Relaxed structures from a DFT study of randomly placed Rh vacancies in Rh2Si (Pnma); 6.2 per 100 lattice sites, or 9% of the Rh sites

They can include metastable forms, forms that only their symmetry keeps from distorting, and reference structures, such as a clean host or a free molecule. Many lattices were held, and may come from another functional. Learned potentials proposed many of the starting structures, and made any amorphous part.

A periodic cell (116 Rh and 64 Si atoms), relaxed in PBEsol with the lattice free:
180
Lattice="5.3928 -11.7039 0.0344 10.7693 7.7946 0.0658 0.0869 -0.0011 14.437" pbc="T T T"
Rh 9.955 -6.866 0.506
Rh 4.603 -2.948 0.541
Rh 9.935 -2.919 0.519
Rh 4.507 0.885 0.512
Rh 15.271 -2.858 0.63
Rh 9.786 4.919 0.64
Si 6.994 -2.912 0.727
Si 6.903 0.923 0.701
Si 11.919 1.077 0.736
Si 6.768 -6.812 0.836
Si 12.35 -2.902 0.813
Si 1.494 0.967 0.842
Si 12.139 4.714 0.775
Si 6.931 4.858 0.761
Rh 2.799 -4.979 1.263
Rh 8.26 -4.912 1.446
Rh 8.261 -0.943 1.409
Rh 8.209 2.847 1.43
Rh 8.252 -8.792 1.491
Rh 13.612 -0.874 1.514
Rh 13.573 -4.778 1.587
Rh 10.868 2.844 1.982
Rh 5.495 -5.039 2.136
Rh 10.897 -4.905 2.103
Rh 10.883 -0.856 2.1
Rh 5.557 2.879 2.129
Rh 5.587 -1.019 2.203
Rh 5.47 -8.747 2.328
Rh 10.808 6.926 2.373
Si 4.089 -6.892 2.794
Si 9.668 -6.869 2.903
Si 4.185 -2.961 2.855
Si 9.659 -2.946 2.926
Si 4.279 0.939 2.873
Si 9.606 0.996 2.858
Rh 1.809 -2.931 3.015
Si 14.778 -2.783 3.037
Si 9.532 4.983 3.02
Rh 7.261 -3.007 3.109
Rh 7.263 0.949 3.117
Rh 1.921 0.973 3.139
Rh 12.513 1.011 3.136
Rh 7.174 4.878 3.135
Rh 7.296 -6.853 3.171
Rh 12.452 -2.833 3.204
Rh 3.512 -4.921 4.092
Rh 3.618 -0.992 4.109
Rh 9.024 -1.009 4.148
Rh 9.062 -8.799 4.204
Rh 9.012 -4.922 4.16
Rh 8.959 2.943 4.151
Si 11.763 -4.862 4.294
Rh 14.122 -4.796 4.346
Si 6.559 2.931 4.347
Si 11.855 2.986 4.336
Si 6.703 -8.808 4.442
Si 6.585 -4.928 4.369
Si 1.257 -0.966 4.389
Si 6.643 -1.036 4.425
Si 11.988 -0.933 4.449
Rh 5.174 -10.627 5.04
Rh 5.226 -6.935 4.98
Rh 5.266 -2.948 5.051
Rh 5.352 0.935 5.1
Rh 10.648 0.98 5.124
Rh 10.603 4.943 5.143
Rh 10.654 -6.821 5.204
Rh 10.6 -2.987 5.235
Rh 7.941 -3.004 5.785
Rh 2.574 -2.9 5.758
Rh 13.352 0.761 5.76
Rh 8.023 0.913 5.807
Rh 2.654 1.006 5.848
Rh 8.076 -6.783 6.003
Si 3.828 -4.898 6.447
Si 3.991 -0.974 6.463
Si 14.684 -1.047 6.466
Si 9.277 2.967 6.526
Si 9.518 -8.657 6.575
Si 9.604 -4.953 6.606
Rh 12.165 -4.914 6.607
Si 14.689 -4.889 6.575
Si 9.196 -1.006 6.601
Rh 6.192 -4.922 6.719
Rh 0.909 -0.943 6.739
Rh 6.506 2.964 6.717
Rh 6.267 -8.756 6.772
Rh 11.599 -1.057 6.807
Rh 11.695 2.885 6.753
Rh 6.391 -1.01 6.866
Rh 4.478 -6.842 7.716
Rh 4.549 -2.938 7.741
Rh 15.336 -2.923 7.795
Rh 4.673 0.992 7.768
Rh 9.907 0.98 7.822
Rh 10.011 4.865 7.804
Rh 9.583 -2.919 7.947
Si 6.956 -3.062 7.97
Si 12.177 -2.991 8.031
Si 1.592 -2.913 7.973
Si 12.321 0.943 8.042
Si 1.545 1.019 8.007
Si 6.839 4.88 8.013
Si 6.858 -6.775 8.069
Si 7.029 0.994 8.097
Rh 8.332 -8.698 8.625
Rh 2.848 -4.876 8.689
Rh 13.605 -1.019 8.71
Rh 2.895 -0.94 8.672
Rh 13.71 -4.888 8.773
Rh 8.284 2.918 8.775
Rh 10.962 -5.037 9.134
Rh 8.259 -0.677 9.216
Rh 5.612 2.989 9.349
Rh 5.572 -4.928 9.397
Rh 5.546 -8.763 9.458
Rh 5.602 -0.961 9.511
Rh 10.922 -0.962 9.502
Rh 10.947 2.883 9.471
Rh 10.932 6.872 9.518
Si 9.67 -6.853 10.004
Si 4.216 -6.862 10.135
Si 4.229 -2.927 10.094
Si 4.211 0.961 10.071
Si 14.985 -2.914 10.228
Si 9.704 4.92 10.22
Rh 7.341 -2.972 10.256
Si 9.654 -2.791 10.293
Rh 7.332 -6.841 10.366
Rh 1.83 -2.911 10.361
Rh 12.612 -2.947 10.359
Si 9.599 0.907 10.358
Rh 1.855 0.996 10.368
Rh 7.311 4.853 10.379
Rh 12.611 0.982 10.48
Rh 9.119 -4.887 11.286
Rh 9.051 -8.793 11.366
Rh 3.601 -4.879 11.377
Rh 3.567 -0.996 11.367
Rh 9.086 2.922 11.441
Si 11.84 -4.891 11.466
Rh 14.269 -4.865 11.532
Rh 14.325 -0.981 11.531
Si 7.003 -0.913 11.496
Si 6.712 2.773 11.481
Si 6.695 -4.891 11.565
Si 11.987 -0.968 11.624
Si 6.661 -8.754 11.671
Si 1.217 -0.95 11.682
Si 12.017 2.957 11.754
Rh 5.38 -2.929 12.23
Rh 5.391 0.886 12.164
Rh 10.75 -6.862 12.301
Rh 10.748 -2.893 12.327
Rh 5.278 -10.711 12.392
Rh 5.292 -6.819 12.363
Rh 10.742 4.854 12.463
Rh 10.755 1.147 12.653
Rh 8.066 0.829 12.847
Rh 8.126 -2.799 12.915
Rh 8.055 -6.845 13.036
Rh 8.059 4.784 13.05
Rh 2.633 -2.985 13.124
Rh 2.621 0.918 13.072
Rh 13.437 1.078 13.281
Si 9.375 -8.835 13.724
Si 4.159 -4.932 13.709
Si 9.447 -4.886 13.661
Si 3.948 -1.047 13.72
Si 9.452 -0.895 13.697
Si 14.689 -4.808 13.826
Rh 6.476 -4.859 13.923
Rh 11.909 -4.841 13.904
Rh 6.346 -1.006 13.893
Si 14.811 -0.818 13.851
Rh 6.365 2.846 13.866
Si 9.537 2.846 13.852
Rh 11.817 -1.015 13.959
Rh 6.361 -8.757 14.05
Rh 0.921 -0.983 14.103

A periodic cell (116 Rh and 64 Si atoms), relaxed in PBEsol with the lattice free:
180
Lattice="-10.6761 -3.8962 -7.1251 -10.8382 3.9071 7.3712 0.0736 11.6996 -7.2454" pbc="T T T"
Rh -10.439 6.823 -12.24
Si -11.77 4.856 -11.496
Si -11.711 8.749 -11.52
Rh -14.108 8.727 -11.191
Rh -8.837 8.794 -11.16
Rh -7.133 6.843 -10.293
Rh -12.338 6.858 -10.196
Si -9.507 6.825 -10.004
Si -9.294 2.899 -9.94
Rh -10.773 0.949 -9.366
Rh -10.755 4.801 -9.298
Rh -16.241 8.96 -9.318
Rh -5.455 8.721 -9.237
Rh -13.482 4.893 -8.562
Rh -8.014 4.839 -8.546
Rh -13.463 8.721 -8.486
Rh -8.081 8.738 -8.433
Si -12.148 2.924 -7.922
Si -6.664 6.856 -7.864
Si -12.146 6.874 -7.806
Si -6.729 10.613 -7.842
Rh -9.876 10.73 -7.761
Si -17.386 10.771 -7.807
Si -6.889 2.877 -7.684
Rh -15.292 6.831 -7.666
Rh -9.846 6.801 -7.687
Si -12.198 10.604 -7.742
Rh -4.4 10.752 -7.716
Rh -9.802 -1.046 -7.626
Rh -9.762 2.901 -7.589
Rh -4.318 6.818 -7.526
Rh -15.08 10.716 -7.546
Rh -11.608 -2.952 -6.673
Rh -11.549 0.962 -6.654
Rh -16.966 4.898 -6.564
Rh -11.517 4.874 -6.592
Rh -6.073 4.868 -6.502
Rh -16.903 8.809 -6.498
Si -14.536 0.97 -6.361
Si -14.573 4.922 -6.368
Si -9.119 4.891 -6.406
Si -14.565 8.754 -6.354
Si -9.487 8.779 -6.391
Si -3.944 8.836 -6.427
Si -9.271 -3.012 -6.341
Si -9.198 0.932 -6.252
Si -20.028 8.862 -6.262
Rh -7.856 6.927 -5.777
Rh -7.902 10.61 -5.785
Rh -2.463 10.718 -5.788
Rh -13.241 2.926 -5.675
Rh -13.261 6.882 -5.706
Rh -13.23 -0.96 -5.616
Rh -7.892 -0.945 -5.568
Rh -18.65 10.744 -5.649
Rh -13.244 10.738 -5.643
Rh -7.897 2.79 -5.533
Rh -18.608 6.864 -5.526
Rh -10.635 10.595 -5.089
Rh -5.243 10.679 -5.052
Rh -10.532 -0.945 -4.95
Rh -10.606 6.953 -5.042
Rh -5.265 7.028 -4.966
Rh -10.55 2.812 -4.879
Rh -15.953 2.928 -4.911
Rh -15.937 6.824 -4.91
Si -6.622 8.807 -4.358
Si -11.959 0.937 -4.269
Si -6.63 0.956 -4.253
Si -11.878 4.871 -4.268
Si -11.984 8.795 -4.336
Si -12.04 12.727 -4.296
Si -6.666 12.729 -4.288
Rh -3.719 4.801 -4.235
Si -6.614 5.165 -4.219
Si -17.142 4.864 -4.13
Si -17.241 8.792 -4.133
Rh -3.452 8.829 -4.123
Si -17.243 12.664 -4.126
Rh -14.639 12.71 -4.076
Rh -14.293 0.99 -3.973
Rh -14.29 4.877 -3.97
Rh -8.924 4.912 -4.048
Rh -8.922 8.788 -4.02
Rh -14.381 8.883 -3.999
Rh -9.007 12.669 -4.027
Rh -19.615 8.78 -3.875
Rh -19.503 4.87 -3.817
Rh -1.877 2.914 -3.167
Rh -1.803 6.801 -3.158
Rh -7.066 3.025 -3.06
Rh -12.537 6.828 -3.053
Rh -7.134 -1.018 -2.986
Rh -12.578 2.955 -3.005
Rh -12.521 10.789 -3.036
Rh -7.202 10.762 -3.007
Rh -12.308 -1.1 -2.895
Si -4.319 -0.967 -2.902
Si -4.115 6.832 -2.868
Si -9.464 -0.813 -2.845
Rh -17.679 2.949 -2.761
Si -9.41 2.881 -2.771
Si -4.274 2.947 -2.837
Rh -17.65 6.751 -2.751
Si -9.46 6.852 -2.764
Si -4.153 10.718 -2.848
Si -9.622 10.754 -2.793
Si -14.693 -1.007 -2.658
Si -14.964 2.938 -2.723
Si -14.943 6.835 -2.719
Si -20.165 2.918 -2.572
Si -14.904 10.799 -2.617
Rh -5.525 8.694 -2.215
Rh -5.54 0.977 -2.1
Rh -10.823 1.053 -2.141
Rh -10.839 4.882 -2.075
Rh -5.511 5.007 -2.136
Rh -10.87 8.782 -2.084
Rh -16.274 0.752 -2.01
Rh -10.908 12.814 -2.022
Rh -16.223 8.919 -1.935
Rh -8.199 1.003 -1.467
Rh -2.866 1.012 -1.498
Rh -2.851 4.873 -1.484
Rh -13.509 0.938 -1.355
Rh -13.577 4.901 -1.366
Rh -8.148 4.95 -1.412
Rh -8.172 8.732 -1.401
Rh -13.552 8.776 -1.365
Rh -13.626 12.663 -1.325
Rh -8.243 12.983 -1.282
Rh -18.943 0.786 -1.094
Rh -18.905 4.829 -1.091
Si -1.511 2.916 -0.799
Si -12.209 2.95 -0.66
Si -12.195 6.83 -0.683
Si -6.893 6.841 -0.718
Si -12.153 14.621 -0.686
Si -6.955 2.935 -0.628
Si -12.281 10.736 -0.649
Si -7.008 10.812 -0.642
Rh -15.356 2.924 -0.454
Rh -4.517 6.846 -0.461
Si -17.722 2.86 -0.351
Rh -9.838 2.939 -0.376
Rh -4.551 2.917 -0.431
Rh -15.377 6.789 -0.428
Rh -9.83 6.843 -0.385
Rh -9.864 10.779 -0.409
Rh -11.592 0.989 0.627
Rh -6.296 0.959 0.581
Rh -11.578 4.89 0.627
Rh -6.261 4.871 0.604
Rh -11.635 8.821 0.607
Rh -11.701 12.641 0.635
Si -9.186 0.933 0.799
Si -14.5 1.031 0.794
Si -3.878 0.988 0.809
Si -14.589 4.858 0.769
Si -14.536 8.673 0.796
Rh -16.849 0.979 0.857
Rh -16.915 4.834 0.873
Si -9.208 4.893 0.891
Si -9.247 8.805 0.915
Rh -13.34 2.956 1.517
Rh -13.315 6.784 1.504
Rh -7.929 2.921 1.642
Rh -7.924 6.824 1.616
Rh -5.317 2.873 2.384
Rh -10.681 2.969 2.356
Rh -10.641 6.891 2.359
Rh -10.608 10.69 2.356
Si -12.121 8.782 2.934
Si -6.646 4.802 2.994
Si -12.133 4.885 2.966
Rh -14.681 4.907 3.144
Rh -8.967 4.886 3.287
Rh -12.774 2.938 4.219
Si -9.478 2.935 4.567
Rh -10.961 4.79 5.173

A periodic cell (116 Rh and 64 Si atoms), relaxed in PBEsol with the lattice free:
180
Lattice="-10.762 -7.7995 -0.0269 -10.75 7.7824 -0.0205 -0.0307 -0.006 -14.5143" pbc="T T T"
Rh -11.644 -2.91 -14.087
Rh -6.281 -2.931 -14.098
Rh -11.772 1.034 -14.075
Rh -11.664 -6.852 -14.029
Rh -17.175 -3 -13.952
Rh -17.026 0.974 -14.034
Rh -6.347 0.994 -14.006
Si -20.031 1.015 -13.853
Si -9.265 -2.916 -13.766
Si -9.325 0.94 -13.793
Si -14.606 0.97 -13.76
Si -3.925 0.965 -13.757
Si -9.415 4.837 -13.761
Si -14.742 -2.939 -13.724
Si -14.679 4.809 -13.736
Rh -13.331 -4.861 -13.114
Rh -7.957 -4.834 -13.088
Rh -2.547 -1.082 -13.109
Rh -13.342 -0.995 -13.094
Rh -7.964 -1.015 -13.125
Rh -18.736 -0.946 -13.1
Rh -10.646 -4.854 -12.43
Rh -5.255 -0.983 -12.374
Rh -10.657 -0.94 -12.386
Rh -16.005 2.894 -12.355
Rh -10.671 2.989 -12.431
Rh -10.669 6.693 -12.425
Rh -16.038 -1.018 -12.323
Rh -5.258 2.922 -12.259
Si -11.93 -6.836 -11.651
Si -6.58 -2.961 -11.674
Si -11.925 -2.899 -11.65
Si -11.953 0.981 -11.689
Si -11.978 4.828 -11.733
Si -17.325 0.952 -11.627
Si -6.543 1.005 -11.61
Si -17.261 -2.957 -11.524
Rh -8.909 0.96 -11.452
Rh -8.875 4.838 -11.467
Rh -9.009 -2.902 -11.352
Rh -19.738 0.944 -11.449
Rh -14.328 0.938 -11.39
Rh -3.541 0.964 -11.395
Rh -14.31 4.828 -11.406
Rh -14.314 -2.916 -11.335
Rh -12.526 -4.851 -10.377
Rh -7.264 -4.879 -10.367
Rh -18.008 -0.964 -10.373
Rh -12.572 -0.964 -10.36
Rh -7.186 -1.012 -10.444
Rh -1.819 -0.993 -10.358
Rh -12.591 2.867 -10.421
Si -9.627 2.905 -10.253
Rh -7.256 2.912 -10.282
Si -9.663 -4.873 -10.197
Si -9.622 6.748 -10.215
Si -9.588 -0.954 -10.079
Si -4.202 -1.011 -10.149
Si -4.151 2.917 -10.08
Si -14.931 -0.94 -10.017
Si -14.922 2.875 -10.05
Rh -10.88 4.799 -9.504
Rh -10.893 -6.849 -9.433
Rh -5.5 -3.022 -9.41
Rh -5.509 0.93 -9.418
Rh -16.228 0.99 -9.368
Rh -10.859 0.961 -9.43
Rh -16.245 -2.781 -9.329
Rh -10.918 -2.81 -9.251
Rh -18.951 0.933 -8.75
Rh -8.252 -2.788 -8.664
Rh -8.234 0.761 -8.683
Rh -2.813 1.013 -8.682
Rh -13.578 0.922 -8.554
Rh -13.582 4.692 -8.649
Rh -13.568 -2.837 -8.503
Si -6.753 -1.007 -8.057
Si -12.094 2.821 -8.08
Si -6.803 -4.856 -8.048
Si -12.207 -4.757 -8
Si -12.016 -1.056 -8.009
Si -17.497 -0.984 -8.041
Si -1.486 -1.028 -7.996
Si -7.012 2.833 -7.971
Rh -9.851 -4.859 -7.83
Rh -4.433 -1.032 -7.764
Rh -9.674 2.905 -7.822
Rh -4.609 2.949 -7.763
Rh -9.842 6.73 -7.826
Rh -17.194 -2.992 -6.815
Rh -6.245 -2.966 -6.771
Rh -17.13 0.992 -6.765
Rh -11.535 4.793 -6.774
Rh -11.645 -6.774 -6.748
Rh -11.485 0.856 -6.745
Rh -6.211 0.946 -6.74
Si -9.367 -2.876 -6.573
Si -20.012 0.938 -6.592
Si -14.832 0.944 -6.589
Si -14.859 -2.797 -6.533
Si -9.232 0.904 -6.478
Si -3.836 0.99 -6.499
Si -14.679 4.726 -6.522
Si -9.15 4.827 -6.531
Rh -8.026 -0.958 -5.969
Rh -13.375 2.807 -6.009
Rh -13.361 -4.721 -5.914
Rh -13.237 -1.064 -5.933
Rh -8.006 -4.804 -5.822
Rh -18.721 -1.005 -5.838
Rh -2.524 -1.009 -5.81
Rh -7.979 2.764 -5.695
Rh -10.751 -4.607 -5.282
Rh -15.982 -0.975 -5.234
Rh -5.23 -1.026 -5.073
Rh -10.6 2.752 -5.061
Rh -16.016 2.914 -5.096
Rh -5.272 2.904 -5.079
Rh -10.619 6.79 -5.132
Si -12.049 -2.71 -4.552
Si -11.912 -6.795 -4.397
Si -17.302 -2.916 -4.4
Si -6.653 -2.943 -4.412
Si -12.022 0.752 -4.446
Si -6.7 0.935 -4.404
Si -17.402 1.031 -4.389
Si -11.855 4.806 -4.392
Rh -14.384 -2.892 -4.156
Rh -9.059 -2.788 -4.234
Rh -14.332 0.91 -4.221
Rh -19.797 1.022 -4.22
Rh -3.525 0.985 -4.152
Rh -14.242 4.824 -4.184
Rh -8.969 4.798 -4.129
Rh -12.562 -4.795 -3.204
Rh -17.995 -0.974 -3.194
Rh -7.239 -0.979 -3.19
Rh -12.588 2.849 -3.186
Rh -7.403 -4.814 -3.097
Rh -1.792 -0.987 -3.101
Rh -7.172 2.914 -3.121
Si -9.82 -4.74 -3.047
Si -9.547 -0.863 -3.012
Si -14.865 -0.965 -2.882
Si -4.17 -0.989 -2.899
Si -9.537 2.772 -2.91
Si -14.938 2.888 -2.902
Si -9.62 6.805 -2.918
Si -4.192 2.926 -2.848
Rh -11.057 -2.673 -2.374
Rh -10.924 0.865 -2.348
Rh -10.899 -6.772 -2.186
Rh -5.526 -2.958 -2.218
Rh -16.296 -2.886 -2.171
Rh -5.541 0.946 -2.194
Rh -16.298 0.991 -2.236
Rh -10.921 4.808 -2.128
Rh -13.59 0.896 -1.559
Rh -13.624 -2.891 -1.476
Rh -18.954 0.936 -1.52
Rh -8.254 0.957 -1.546
Rh -8.225 4.83 -1.461
Rh -2.819 1.002 -1.447
Rh -13.542 4.826 -1.383
Si -12.263 -0.972 -0.876
Si -12.188 -4.852 -0.822
Si -6.898 -4.857 -0.802
Si -17.661 -1.009 -0.781
Si -6.909 -0.985 -0.83
Si -12.222 2.972 -0.812
Rh -9.746 -4.76 -0.658
Si -6.991 2.899 -0.712
Si -12.191 6.7 -0.741
Rh -9.844 -1.02 -0.586
Rh -15.287 -0.972 -0.51
Rh -4.521 -0.976 -0.531
Rh -15.243 2.882 -0.472
Rh -9.867 2.89 -0.484
Rh -4.585 2.932 -0.485
Rh -9.86 6.795 -0.536
